Relaxed structures: P4/nmm LiOH(001) on Fm-3m Na2Te(110)

6 cells of LiOH(001) on 2 of Na2Te(110), with [100] along [001]; the film is strained by +3.1% and −2.8% in the plane and +0.2% along its normal. The learned potential PET-MAD placed the film on the substrate, for up to three pairs of terminations. DFT then relaxed up to 6 Å on each side of the interface, with the rest of the substrate held and the rest of the film rigid, and the same atoms of each slab alone.

The interface (60 H, 60 Li, 32 Na, 60 O and 16 Te atoms), relaxed in r2SCAN+rVV10:
228
Lattice="0 7.2235 0 -10.2155 0 0 0 0 53.76" pbc="T T F"
Na -10.206 1.986 7.331
Na -5.098 1.986 7.331
Te -7.651 3.611 7.269
Te -2.543 3.611 7.269
Na -10.206 5.235 7.335
Na -5.099 5.235 7.335
Te -5.109 0.002 9.709
Te -0.001 0.002 9.709
Na -7.66 1.823 9.776
Na -2.553 1.823 9.776
Na -7.663 5.4 9.773
Na -2.555 5.4 9.773
Na -5.108 1.806 12.317
Na 0 1.806 12.317
Te -7.662 3.612 12.317
Te -2.554 3.612 12.317
Na -5.108 5.418 12.317
Na 0 5.418 12.317
Te -5.108 0 14.871
Te 0 0 14.871
Na -7.662 1.806 14.871
Na -2.554 1.806 14.871
Na -7.662 5.418 14.871
Na -2.554 5.418 14.871
Na -5.108 1.806 17.425
Na 0 1.806 17.425
Te -7.662 3.612 17.425
Te -2.554 3.612 17.425
Na -5.108 5.418 17.425
Na 0 5.418 17.425
Te -5.108 0 19.979
Te 0 0 19.979
Na -7.662 1.806 19.979
Na -2.554 1.806 19.979
Na -7.662 5.418 19.979
Na -2.554 5.418 19.979
Na -5.107 1.864 22.416
Na -5.108 5.362 22.418
Na 0 1.827 22.507
Na 0 5.402 22.511
Te -7.67 3.613 22.6
Te -2.545 3.614 22.601
Te -5.108 0.002 24.735
Te 0 0.006 24.936
Na -7.555 1.757 25.154
Na -2.662 1.759 25.157
Na -7.552 5.463 25.168
Na -2.662 5.465 25.165
H -5.107 1.542 26.73
H -5.106 5.714 26.74
H -9.102 1.48 26.771
H -1.111 1.482 26.771
H -9.098 5.781 26.777
H -1.116 5.779 26.777
O -8.541 1.828 27.487
O -1.672 1.829 27.487
O -8.539 5.43 27.493
O -1.675 5.429 27.493
O -5.106 1.85 27.65
O -5.107 5.409 27.661
Li -8.561 3.629 28.227
Li -1.653 3.629 28.228
Li -5.107 3.628 28.335
Li -8.514 0.018 28.368
Li -5.106 0.019 28.443
Li -1.7 0.018 28.366
Li -6.837 1.821 28.428
Li -3.376 1.821 28.429
Li -6.837 5.438 28.439
Li -3.376 5.438 28.439
Li -10.214 1.839 28.613
Li -10.214 5.418 28.617
O -6.891 3.627 29.185
O -3.323 3.627 29.186
O -6.859 0.021 29.261
O -3.354 0.021 29.261
O 0.001 0.019 29.271
O -10.214 3.628 29.26
H -6.939 3.622 30.144
H -3.278 3.622 30.145
H -6.874 0.025 30.221
H -3.34 0.025 30.221
H -0.001 0.018 30.232
H 0 3.626 30.221
H -8.473 1.84 30.724
H -5.106 1.843 30.723
H -1.74 1.841 30.724
H -8.471 5.444 30.724
H -5.107 5.442 30.723
H -1.742 5.444 30.724
O -8.511 1.837 31.684
O -5.105 1.837 31.684
O -1.7 1.837 31.684
O -8.511 5.449 31.684
O -5.105 5.449 31.684
O -1.7 5.449 31.684
Li -8.511 0.032 32.487
Li -5.105 0.032 32.487
Li -1.7 0.032 32.487
Li -8.511 3.644 32.487
Li -5.105 3.644 32.487
Li -1.7 3.644 32.487
Li -10.213 1.836 32.569
Li -6.808 1.836 32.569
Li -3.403 1.836 32.569
Li -10.213 5.448 32.569
Li -6.808 5.448 32.569
Li -3.403 5.448 32.569
O -10.213 0.031 33.371
O -6.808 0.031 33.371
O -3.403 0.031 33.371
O -10.213 3.643 33.371
O -6.808 3.643 33.371
O -3.403 3.643 33.371
H -10.212 0.03 34.335
H -6.807 0.03 34.335
H -3.402 0.03 34.335
H -10.212 3.642 34.335
H -6.807 3.642 34.335
H -3.402 3.642 34.335
H -8.51 1.836 34.816
H -5.105 1.836 34.816
H -1.699 1.836 34.816
H -8.51 5.448 34.816
H -5.105 5.448 34.816
H -1.699 5.448 34.816
O -8.511 1.837 35.779
O -5.105 1.837 35.779
O -1.7 1.837 35.779
O -8.511 5.449 35.779
O -5.105 5.449 35.779
O -1.7 5.449 35.779
Li -8.511 0.032 36.582
Li -5.105 0.032 36.582
Li -1.7 0.032 36.582
Li -8.511 3.644 36.582
Li -5.105 3.644 36.582
Li -1.7 3.644 36.582
Li -10.213 1.836 36.664
Li -6.808 1.836 36.664
Li -3.403 1.836 36.664
Li -10.213 5.448 36.664
Li -6.808 5.448 36.664
Li -3.403 5.448 36.664
O -10.213 0.031 37.467
O -6.808 0.031 37.467
O -3.403 0.031 37.467
O -10.213 3.643 37.467
O -6.808 3.643 37.467
O -3.403 3.643 37.467
H -10.212 0.03 38.43
H -6.807 0.03 38.43
H -3.402 0.03 38.43
H -10.212 3.642 38.43
H -6.807 3.642 38.43
H -3.402 3.642 38.43
H -8.51 1.836 38.911
H -5.105 1.836 38.911
H -1.699 1.836 38.911
H -8.51 5.448 38.911
H -5.105 5.448 38.911
H -1.699 5.448 38.911
O -8.511 1.837 39.875
O -5.105 1.837 39.875
O -1.7 1.837 39.875
O -8.511 5.449 39.875
O -5.105 5.449 39.875
O -1.7 5.449 39.875
Li -8.511 0.032 40.677
Li -5.105 0.032 40.677
Li -1.7 0.032 40.677
Li -8.511 3.644 40.677
Li -5.105 3.644 40.677
Li -1.7 3.644 40.677
Li -10.213 1.836 40.759
Li -6.808 1.836 40.759
Li -3.403 1.836 40.759
Li -10.213 5.448 40.759
Li -6.808 5.448 40.759
Li -3.403 5.448 40.759
O -10.213 0.031 41.562
O -6.808 0.031 41.562
O -3.403 0.031 41.562
O -10.213 3.643 41.562
O -6.808 3.643 41.562
O -3.403 3.643 41.562
H -6.813 0.023 42.521
H -3.407 0.023 42.521
H -0.002 0.023 42.521
H -6.813 3.635 42.521
H -3.407 3.635 42.521
H -0.002 3.635 42.521
H -8.528 1.842 42.995
H -5.122 1.842 42.995
H -1.717 1.842 42.995
H -8.528 5.454 42.995
H -5.122 5.454 42.995
H -1.717 5.454 42.995
O -8.518 1.851 43.954
O -5.112 1.851 43.954
O -1.707 1.851 43.954
O -8.518 5.463 43.954
O -5.112 5.463 43.954
O -1.707 5.463 43.954
Li -8.519 0.046 44.744
Li -5.114 0.046 44.744
Li -1.709 0.046 44.744
Li -8.519 3.658 44.744
Li -5.114 3.658 44.744
Li -1.709 3.658 44.744
Li -6.817 1.85 44.849
Li -3.412 1.85 44.849
Li -0.007 1.85 44.849
Li -6.817 5.462 44.849
Li -3.412 5.462 44.849
Li -0.007 5.462 44.849
O -6.816 0.045 45.637
O -3.411 0.045 45.637
O -0.006 0.045 45.637
O -6.816 3.657 45.637
O -3.411 3.657 45.637
O -0.006 3.657 45.637
H -6.818 0.04 46.594
H -3.413 0.04 46.594
H -0.008 0.04 46.594
H -6.818 3.651 46.594
H -3.413 3.651 46.594
H -0.008 3.651 46.594

The strained slab of P4/nmm LiOH(001) alone (60 H, 60 Li and 60 O atoms), relaxed in r2SCAN+rVV10:
180
Lattice="0 7.2235 0 -10.2155 0 0 0 0 33.6" pbc="T T F"
H -8.504 2.039 6.825
H -5.101 2.045 6.824
H -1.676 2.036 6.824
H -8.518 5.662 6.823
H -5.1 5.652 6.823
H -1.693 5.654 6.824
O -8.504 2.044 7.782
O -5.099 2.046 7.78
O -1.69 2.046 7.781
O -8.503 5.658 7.78
O -5.097 5.657 7.779
O -1.69 5.658 7.78
Li -8.503 0.238 8.568
Li -5.098 0.238 8.563
Li -1.691 0.239 8.566
Li -8.503 3.85 8.561
Li -5.098 3.85 8.566
Li -1.691 3.85 8.563
Li -10.205 2.051 8.682
Li -6.801 2.05 8.677
Li -3.395 2.051 8.671
Li -10.205 5.662 8.679
Li -6.801 5.663 8.673
Li -3.395 5.662 8.674
O -10.204 0.245 9.466
O -6.799 0.245 9.462
O -3.394 0.247 9.46
O -10.204 3.858 9.463
O -6.8 3.859 9.461
O -3.393 3.858 9.461
H -6.811 0.231 10.422
H -3.408 0.234 10.42
H -0.006 0.231 10.426
H -10.214 3.849 10.423
H -6.818 3.847 10.421
H -3.406 3.844 10.421
H -8.514 1.814 10.909
H -5.106 1.814 10.908
H -1.703 1.815 10.908
H -8.511 5.428 10.908
H -5.108 5.426 10.908
H -1.703 5.425 10.908
O -8.504 1.841 11.867
O -5.099 1.841 11.867
O -1.694 1.841 11.867
O -8.504 5.452 11.867
O -5.099 5.452 11.867
O -1.694 5.452 11.867
Li -8.504 0.035 12.67
Li -5.099 0.035 12.67
Li -1.694 0.035 12.67
Li -8.504 3.647 12.67
Li -5.099 3.647 12.67
Li -1.694 3.647 12.67
Li -10.207 1.84 12.752
Li -6.802 1.84 12.752
Li -3.396 1.84 12.752
Li -10.207 5.451 12.752
Li -6.802 5.451 12.752
Li -3.396 5.451 12.752
O -10.207 0.034 13.555
O -6.802 0.034 13.555
O -3.397 0.034 13.555
O -10.207 3.646 13.555
O -6.802 3.646 13.555
O -3.397 3.646 13.555
H -10.206 0.034 14.518
H -6.801 0.034 14.518
H -3.396 0.034 14.518
H -10.206 3.645 14.518
H -6.801 3.645 14.518
H -3.396 3.645 14.518
H -8.503 1.84 14.999
H -5.098 1.84 14.999
H -1.693 1.84 14.999
H -8.503 5.452 14.999
H -5.098 5.452 14.999
H -1.693 5.452 14.999
O -8.504 1.841 15.963
O -5.099 1.841 15.963
O -1.694 1.841 15.963
O -8.504 5.452 15.963
O -5.099 5.452 15.963
O -1.694 5.452 15.963
Li -8.504 0.035 16.765
Li -5.099 0.035 16.765
Li -1.694 0.035 16.765
Li -10.207 1.84 16.847
Li -6.802 1.84 16.847
Li -3.396 1.84 16.847
Li -8.504 3.647 16.765
Li -5.099 3.647 16.765
Li -1.694 3.647 16.765
Li -10.207 5.451 16.847
Li -6.802 5.451 16.847
Li -3.396 5.451 16.847
O -10.207 0.034 17.65
O -6.802 0.034 17.65
O -3.397 0.034 17.65
O -10.207 3.646 17.65
O -6.802 3.646 17.65
O -3.397 3.646 17.65
H -10.206 0.034 18.614
H -6.801 0.034 18.614
H -3.396 0.034 18.614
H -10.206 3.645 18.614
H -6.801 3.645 18.614
H -3.396 3.645 18.614
H -8.503 1.84 19.094
H -5.098 1.84 19.094
H -1.693 1.84 19.094
H -8.503 5.452 19.094
H -5.098 5.452 19.094
H -1.693 5.452 19.094
O -8.504 1.841 20.058
O -5.099 1.841 20.058
O -1.694 1.841 20.058
O -8.504 5.452 20.058
O -5.099 5.452 20.058
O -1.694 5.452 20.058
Li -8.504 0.035 20.861
Li -5.099 0.035 20.861
Li -1.694 0.035 20.861
Li -10.207 1.84 20.943
Li -6.802 1.84 20.943
Li -3.396 1.84 20.943
Li -8.504 3.647 20.861
Li -5.099 3.647 20.861
Li -1.694 3.647 20.861
Li -10.207 5.451 20.943
Li -6.802 5.451 20.943
Li -3.396 5.451 20.943
O -10.207 0.034 21.745
O -6.802 0.034 21.745
O -3.397 0.034 21.745
O -10.207 3.646 21.745
O -6.802 3.646 21.745
O -3.397 3.646 21.745
H -10.211 0.027 22.704
H -6.806 0.027 22.704
H -3.401 0.027 22.704
H -10.211 3.639 22.704
H -6.806 3.639 22.704
H -3.401 3.639 22.704
H -8.521 1.845 23.178
H -5.116 1.845 23.178
H -1.711 1.845 23.178
H -8.521 5.457 23.178
H -5.116 5.457 23.178
H -1.711 5.457 23.178
O -8.511 1.855 24.137
O -5.106 1.855 24.137
O -1.701 1.855 24.137
O -8.511 5.467 24.137
O -5.106 5.467 24.137
O -1.701 5.467 24.137
Li -8.513 0.05 24.927
Li -5.108 0.05 24.927
Li -1.703 0.05 24.927
Li -8.513 3.662 24.927
Li -5.108 3.662 24.927
Li -1.703 3.662 24.927
Li -6.811 1.854 25.033
Li -3.406 1.854 25.033
Li -0.001 1.854 25.033
Li -6.811 5.466 25.033
Li -3.406 5.466 25.033
Li -0.001 5.466 25.033
O -6.81 0.049 25.821
O -3.405 0.049 25.821
O 0.001 0.049 25.821
O -6.81 3.66 25.821
O -3.405 3.66 25.821
O 0.001 3.66 25.821
H -6.812 0.043 26.777
H -3.407 0.043 26.777
H -0.002 0.043 26.777
H -6.812 3.655 26.777
H -3.407 3.655 26.777
H -0.002 3.655 26.777
